Relaxed crystal structures

LiCuO2 (Imm2), relaxed in r2SCAN+rVV10:
{"group": "Imm2", "cell": {"a": 3.201, "b": 2.68, "c": 9.856}, "sites": [["Li", "2a", 0, 0, 0.2667], ["Cu", "2a", 0, 0, 0.0022], ["O", "2b", 0, 0.5, 0.1258], ["O", "2b", 0, 0.5, 0.8778]]}

NaCuO2 (Cmcm), relaxed in r2SCAN+rVV10:
{"group": "Cmcm", "cell": {"a": 3.498, "b": 10.803, "c": 5.316}, "sites": [["Na", "4c", 0, 0.2127, 0.25], ["Cu", "4c", 0, 0.4969, 0.25], ["O", "8f", 0, 0.386, -0.006]]}

LiCuO2 (C2/c), relaxed in r2SCAN+rVV10:
{"group": "C2/c", "cell": {"a": 3.324, "b": 10.004, "c": 5.309, "beta": 111.99}, "sites": [["Li", "4e", 0, 0.2285, 0.25], ["Cu", "4e", 0, 0.4996, 0.25], ["O", "8f", -0.0094, 0.3766, -0.0028]]}

KNaCu2O4 (Pmmn), relaxed in r2SCAN+rVV10:
{"group": "Pmmn", "origin": 2, "cell": {"a": 3.803, "b": 5.359, "c": 11.32}, "sites": [["K", "2a", 0.25, 0.25, 0.9578], ["Na", "2b", 0.25, 0.75, 0.5393], ["Cu", "2a", 0.25, 0.25, 0.2632], ["Cu", "2b", 0.25, 0.75, 0.2683], ["O", "4e", 0.25, -0.004, 0.1579], ["O", "4e", 0.25, 0.0059, 0.3741]]}

KNaCu2O4 (P21/m), relaxed in r2SCAN+rVV10:
{"group": "P2_1/m", "cell": {"a": 7.878, "b": 5.354, "c": 5.911, "beta": 109.33}, "sites": [["K", "2e", 0.8516, 0.25, 0.9051], ["Na", "2e", 0.3618, 0.25, 0.9113], ["Cu", "2e", 0.9992, 0.25, 0.4922], ["Cu", "2e", 0.4984, 0.25, 0.4955], ["O", "4f", 0.9184, -0.0082, 0.2852], ["O", "4f", 0.4603, -0.0028, 0.2802]]}

KNaCu2O4 (P2/m), relaxed in r2SCAN+rVV10:
{"group": "P2/m", "cell": {"a": 2.72, "b": 3.356, "c": 10.927, "beta": 93.23}, "sites": [["K", "1a", 0, 0, 0], ["Na", "1c", 0, 0, 0.5], ["Cu", "2n", 0.0584, 0.5, 0.262], ["O", "2n", 0.4166, 0.5, 0.6261], ["O", "2n", 0.466, 0.5, 0.8493]]}

KCuO2 (Pmmm), relaxed in r2SCAN+rVV10:
{"group": "Pmmm", "cell": {"a": 2.753, "b": 3.55, "c": 5.609}, "sites": [["K", "1a", 0, 0, 0], ["Cu", "1g", 0, 0.5, 0.5], ["O", "2t", 0.5, 0.5, 0.2849]]}

KNaCu2O4 (Cmcm), relaxed in r2SCAN+rVV10:
{"group": "Cmcm", "cell": {"a": 3.527, "b": 22.026, "c": 5.416}, "sites": [["K", "4c", 0, 0.5005, 0.25], ["Na", "4c", 0, 0.2679, 0.25], ["Cu", "4c", 0, 0.129, 0.25], ["Cu", "4c", 0, 0.8727, 0.25], ["O", "8f", 0, 0.0729, 0.0019], ["O", "8f", 0, 0.1835, -0.0047]]}
